Relaxed crystal structures

Sn4SbSe3 (Pm-3m), relaxed in r2SCAN:
{"group": "Pm-3m", "cell": {"a": 6.04}, "sites": [["Sb", "1a", 0, 0, 0], ["Se", "3c", 0, 0.5, 0.5], ["Sn", "1b", 0.5, 0.5, 0.5], ["Sn", "3d", 0.5, 0, 0]]}

Sn4AsSe3 (Pm-3m), relaxed in r2SCAN:
{"group": "Pm-3m", "cell": {"a": 5.946}, "sites": [["As", "1a", 0, 0, 0], ["Se", "3c", 0, 0.5, 0.5], ["Sn", "1b", 0.5, 0.5, 0.5], ["Sn", "3d", 0.5, 0, 0]]}

Lu4Se3S (Pm-3m), relaxed in r2SCAN:
{"group": "Pm-3m", "cell": {"a": 5.55}, "sites": [["S", "1a", 0, 0, 0], ["Se", "3c", 0, 0.5, 0.5], ["Lu", "1b", 0.5, 0.5, 0.5], ["Lu", "3d", 0.5, 0, 0]]}

Lu4Se3S (R-3m), relaxed in r2SCAN:
{"group": "R-3m", "cell": {"a": 3.915, "c": 38.771}, "sites": [["S", "3a", 0, 0, 0], ["Se", "3b", 0, 0, 0.5], ["Se", "6c", 0, 0, 0.2517], ["Lu", "6c", 0, 0, 0.3689], ["Lu", "6c", 0, 0, 0.1265]]}

Sn4AsSe3 (R-3m), relaxed in r2SCAN:
{"group": "R-3m", "cell": {"a": 4.183, "c": 41.545}, "sites": [["As", "3a", 0, 0, 0], ["Se", "3b", 0, 0, 0.5], ["Se", "6c", 0, 0, 0.2499], ["Sn", "6c", 0, 0, 0.3714], ["Sn", "6c", 0, 0, 0.1239]]}

Zr4BSe3 (P-3m1), relaxed in r2SCAN:
{"group": "P-3m1", "cell": {"a": 3.56, "c": 13.785}, "sites": [["B", "1a", 0, 0, 0], ["Se", "1b", 0, 0, 0.5], ["Se", "2d", "1/3", "2/3", 0.7671], ["Zr", "2d", "1/3", "2/3", 0.0927], ["Zr", "2d", "1/3", "2/3", 0.3637]]}

Zr4BSe3 (P63/mmc), relaxed in r2SCAN:
{"group": "P6_3/mmc", "cell": {"a": 3.577, "c": 27.224}, "sites": [["B", "2a", 0, 0, 0], ["Se", "2d", "1/3", "2/3", 0.75], ["Se", "4f", "1/3", "2/3", 0.6177], ["Zr", "4f", "1/3", "2/3", 0.0466], ["Zr", "4f", "1/3", "2/3", 0.1833]]}

Zr4BSe3 (R3m), relaxed in r2SCAN:
{"group": "R3m", "cell": {"a": 3.567, "c": 41.057}, "sites": [["B", "3a", 0, 0, 0], ["Zr", "3a", 0, 0, 0.3641], ["Zr", "3a", 0, 0, 0.4553], ["Zr", "3a", 0, 0, 0.5443], ["Zr", "3a", 0, 0, 0.6357], ["Se", "3a", 0, 0, 0.7449], ["Se", "3a", 0, 0, 0.8327], ["Se", "3a", 0, 0, 0.2549]]}

Hf4BSe3 (R3m), relaxed in r2SCAN:
{"group": "R3m", "cell": {"a": 3.511, "c": 40.713}, "sites": [["B", "3a", 0, 0, 0], ["Hf", "3a", 0, 0, 0.3634], ["Hf", "3a", 0, 0, 0.4551], ["Hf", "3a", 0, 0, 0.5443], ["Hf", "3a", 0, 0, 0.6364], ["Se", "3a", 0, 0, 0.7445], ["Se", "3a", 0, 0, 0.8328], ["Se", "3a", 0, 0, 0.2552]]}

Hf4AsSe3 (P-6m2), relaxed in PBEsol:
{"group": "P-6m2", "cell": {"a": 3.484, "c": 14.383}, "sites": [["As", "1a", 0, 0, 0], ["Hf", "2h", "1/3", "2/3", 0.1221], ["Hf", "2h", "1/3", "2/3", 0.3746], ["Se", "2i", "2/3", "1/3", 0.2504], ["Se", "1f", "2/3", "1/3", 0.5]]}

Pb4AsSe3 (R-3m), relaxed in r2SCAN:
{"group": "R-3m", "cell": {"a": 4.31, "c": 42.678}, "sites": [["As", "3a", 0, 0, 0], ["Se", "3b", 0, 0, 0.5], ["Se", "6c", 0, 0, 0.2501], ["Pb", "6c", 0, 0, 0.3715], ["Pb", "6c", 0, 0, 0.1241]]}
